Relaxed structures: F-43m VFeSb(110) on P42/mnm SnO2(100)

2 cells of VFeSb(110) on 3 of SnO2(100), with [001] along [01-1]; the film is strained by +1.4% and −3.3% in the plane and +1.4% along its normal. The learned potential PET-MAD placed the film on the substrate, for up to three pairs of terminations. DFT then relaxed up to 6 Å on each side of the interface, with the rest of the substrate held and the rest of the film rigid, and the same atoms of each slab alone.

The interface (22 Fe, 48 O, 22 Sb, 24 Sn and 22 V atoms), relaxed in r2SCAN+rVV10:
138
Lattice="3.2048 4.7519 0 -6.4097 4.7519 0 0 0 56" pbc="T T F"
O -0.001 1.725 7.447
O -3.206 6.477 7.447
O -0.001 6.477 7.447
Sn -1.603 2.321 8.482
Sn -4.808 7.073 8.482
Sn -1.603 7.073 8.482
O -3.205 3.425 9.341
O 0 3.425 9.341
O -3.205 8.177 9.341
O -4.809 5.725 9.999
O -1.604 5.725 9.999
O 1.601 5.725 9.999
Sn -0.001 0.005 10.883
Sn -3.206 4.757 10.883
Sn -0.001 4.757 10.883
O -4.809 3.822 11.791
O -1.604 3.822 11.791
O 1.601 3.822 11.791
O 0 1.451 12.342
O -3.205 6.203 12.342
O 0 6.203 12.342
Sn -1.602 2.376 13.255
Sn 1.602 2.376 13.255
Sn -1.602 7.128 13.255
O -3.205 3.299 14.179
O 0 3.3 14.179
O -3.205 8.052 14.179
O -4.807 5.676 14.708
O -1.602 5.676 14.708
O 1.602 5.676 14.708
Sn 0 0 15.631
Sn -3.205 4.752 15.631
Sn 0 4.752 15.631
O -4.807 3.828 16.555
O -1.602 3.828 16.555
O 1.602 3.828 16.555
O 0 1.452 17.084
O -3.205 6.204 17.084
O 0 6.204 17.084
Sn -1.602 2.376 18.007
Sn 1.602 2.376 18.007
Sn -1.602 7.128 18.007
O -3.205 3.299 18.931
O 0 3.3 18.931
O -3.205 8.052 18.931
O -4.807 5.676 19.46
O -1.602 5.676 19.46
O 1.602 5.676 19.46
Sn 0 0 20.383
Sn -3.205 4.752 20.383
Sn 0 4.752 20.383
O -4.796 3.848 21.34
O -1.605 3.849 21.329
O 1.602 3.827 21.301
O -0.042 1.45 21.826
O -3.171 6.235 21.782
O 0.029 6.212 21.862
Sn -4.804 7.082 22.689
Sn -1.606 2.42 22.795
Sn -1.577 7.114 22.768
O 0.043 3.281 23.656
O -3.201 7.961 23.703
O -3.215 3.251 23.842
O -4.796 5.616 24.091
O -1.612 5.551 24.127
O 1.649 5.696 24.275
Sn 0.051 4.753 25.067
Sn -3.171 9.436 25.09
Sn -3.22 4.891 25.233
O 1.545 3.604 26.113
O -1.121 3.742 26.333
O -0.519 6.16 26.538
V 1.612 2.791 27.698
Fe -3.636 5.101 27.726
V -1.479 5.066 27.778
Sb 0.266 0.472 27.852
Fe -0.581 2.766 27.92
Sb -3.085 2.736 27.979
Fe 2.585 3.995 29.781
Sb -3.122 6.345 29.814
V -1.438 1.561 29.864
V -4.67 3.931 29.876
Sb 0.12 3.977 29.91
Fe -0.665 6.332 29.945
Sb 0.102 0.358 31.91
Fe -0.601 2.736 31.927
V 1.731 2.739 31.914
Sb -3.067 2.781 31.941
Fe -3.847 5.147 31.9
V -1.475 5.167 31.922
V -1.476 1.565 33.971
V -4.68 3.941 33.971
Sb 0.108 3.941 33.97
Fe 2.581 3.941 33.97
Sb -3.097 6.316 33.97
Fe -0.624 6.317 33.97
Sb 0.108 0.377 36.028
Sb -3.097 2.753 36.028
Fe -0.624 2.753 36.028
V 1.729 2.753 36.028
Fe -3.829 5.129 36.028
V -1.476 5.129 36.028
V -1.476 1.565 38.086
V -4.68 3.941 38.086
Sb 0.108 3.941 38.086
Fe 2.581 3.941 38.086
Sb -3.097 6.316 38.086
Fe -0.624 6.317 38.086
Sb 0.108 0.377 40.144
Sb -3.097 2.753 40.144
Fe -0.624 2.753 40.143
V 1.729 2.753 40.144
Fe -3.829 5.129 40.143
V -1.476 5.129 40.144
V -1.476 1.565 42.202
V -4.68 3.941 42.202
Sb 0.108 3.941 42.201
Fe 2.581 3.941 42.201
Sb -3.097 6.316 42.201
Fe -0.624 6.317 42.201
Fe -0.643 2.717 44.19
V 1.704 2.725 44.209
Fe -3.848 5.093 44.19
V -1.501 5.1 44.209
Sb 0.087 0.34 44.304
Sb -3.118 2.716 44.304
Sb 0.085 3.923 46.215
Sb -3.12 6.299 46.215
Fe 2.525 3.88 46.344
Fe -0.68 6.256 46.344
V -1.482 1.538 46.427
V -4.687 3.914 46.427
V 1.634 2.634 48.16
Fe -0.693 2.672 48.153
Fe -3.898 5.048 48.153
V -1.571 5.01 48.16
Sb -0.008 0.225 48.578
Sb -3.213 2.601 48.578

The strained slab of F-43m VFeSb(110) alone (22 Fe, 22 Sb and 22 V atoms), relaxed in r2SCAN+rVV10:
66
Lattice="3.2048 4.7519 0 -6.4097 4.7519 0 0 0 34.56" pbc="T T F"
Sb 0.015 0.226 6.755
Sb -3.189 2.603 6.755
Fe -0.655 2.686 7.2
V 1.684 2.695 7.222
Fe -3.861 5.062 7.201
V -1.52 5.071 7.223
V -1.396 1.581 8.959
Fe 2.578 3.898 8.993
V -4.601 3.958 8.958
Fe -0.626 6.273 8.992
Sb 0.148 3.955 9.151
Sb -3.057 6.331 9.15
Sb 0.136 0.342 11.074
Sb -3.069 2.718 11.074
Fe -0.594 2.728 11.148
Fe -3.799 5.104 11.148
V 1.753 2.727 11.152
V -1.452 5.103 11.152
V -1.44 1.55 13.166
V -4.645 3.926 13.166
Sb 0.143 3.926 13.166
Fe 2.616 3.926 13.166
Sb -3.061 6.302 13.166
Fe -0.589 6.302 13.166
Sb 0.143 0.362 15.224
Sb -3.061 2.738 15.224
Fe -0.589 2.738 15.223
V 1.765 2.738 15.224
Fe -3.793 5.114 15.223
V -1.44 5.114 15.224
V -1.44 1.55 17.282
V -4.645 3.926 17.282
Sb 0.143 3.926 17.281
Fe 2.616 3.926 17.281
Sb -3.061 6.302 17.281
Fe -0.589 6.302 17.281
Sb 0.143 0.362 19.339
Sb -3.061 2.738 19.339
Fe -0.589 2.738 19.339
V 1.765 2.738 19.34
Fe -3.793 5.114 19.339
V -1.44 5.114 19.34
V -1.44 1.55 21.398
V -4.645 3.926 21.398
Sb 0.143 3.926 21.397
Fe 2.616 3.926 21.397
Sb -3.061 6.302 21.397
Fe -0.589 6.302 21.397
Fe -0.607 2.702 23.386
V 1.74 2.71 23.405
Fe -3.812 5.078 23.386
V -1.465 5.086 23.405
Sb 0.123 0.326 23.499
Sb -3.082 2.702 23.499
Sb 0.121 3.909 25.411
Sb -3.084 6.285 25.411
Fe 2.56 3.865 25.54
Fe -0.644 6.241 25.54
V -1.446 1.523 25.623
V -4.651 3.899 25.623
Fe -0.657 2.657 27.348
Fe -3.862 5.033 27.348
V 1.669 2.619 27.355
V -1.536 4.995 27.355
Sb 0.028 0.211 27.774
Sb -3.177 2.587 27.774
